Crystal record: Sr2Nb3O8 (C2/m)

This crystal was modelled from Sr2V3O8 (C2/m; itself a constructed crystal) by replacing V by Nb.

Method
Structure relaxed by r2SCAN in the program VASP. Relaxed separately: the machine-learned potential MACE-MPA-0.

Computing times, on virtual CPUs of a shared Intel Xeon server
Method | k-points | One run
r2SCAN (VASP) | 6×6×7 | not given
SCAN+rVV10 (VASP) | 6×6×7 | not given
MACE-MPA-0 | n/a | under 1 s on 1 CPU
PBEsol+DMFT (w2dynamics) | 6×6×6 | 21 min on 8 CPUs
One run is the wall time to compute the 13-atom cell from scratch, at fixed geometry with those k-points, plus any analysis of its bands, orbitals and charges, which differs between methods. DMFT's k-points and times are for primitive cells, which can have fewer atoms, and one run covers its bands and all the iterations of its loop.

The density of states is a broadened average over interpolated bands, and can be 20% or more from the value at the Fermi level itself. A review of the runs doubts the band gap and density of states from r2SCAN (VASP) and SCAN+rVV10 (VASP), as a missing or small moment may come from starting with too little spin, or none.

Properties
Property | r2SCAN | MACE-MPA-0
Formation energy (eV/atom) | −2.991 | n/a
Volume per atom (Å³) | 14.33 | 14.71
Bulk modulus (GPa) | n/a | 104
Density of states within 0.4 eV of E_F (states/eV per atom) | 0.30 | n/a

It has no band gap in r2SCAN, and the states at the Fermi level are mainly Nb d. Dynamical mean-field theory (PBEsol+DMFT in w2dynamics; U = 3.1 eV and J = 0.48 eV on Nb d; a static U of 8 eV on O p) describes the paramagnet at 600 K. Such results depend on U and J, and some true Mott insulators stay metals. The paramagnet is a Fermi liquid. It has a mass enhancement of 1.4 and no large unscreened d moment.

Stability
At 0 K, MACE-MPA-0 finds no imaginary vibration in a supercell of 26 atoms.

Structure
Monoclinic, C2/m (No. 12), with a = 12.315 Å, b = 6.172 Å, c = 5.275 Å, β = 111.7°
O 4i (0.0923, 0, 0.402), 4i (0.3807, 0, 0.535), 8j (0.4011, 0.278, 0.106)
Nb 2a (0, 0, 0), 4h (0, 0.287, 1/2)
Sr 4i (0.7314, 0, 0.178)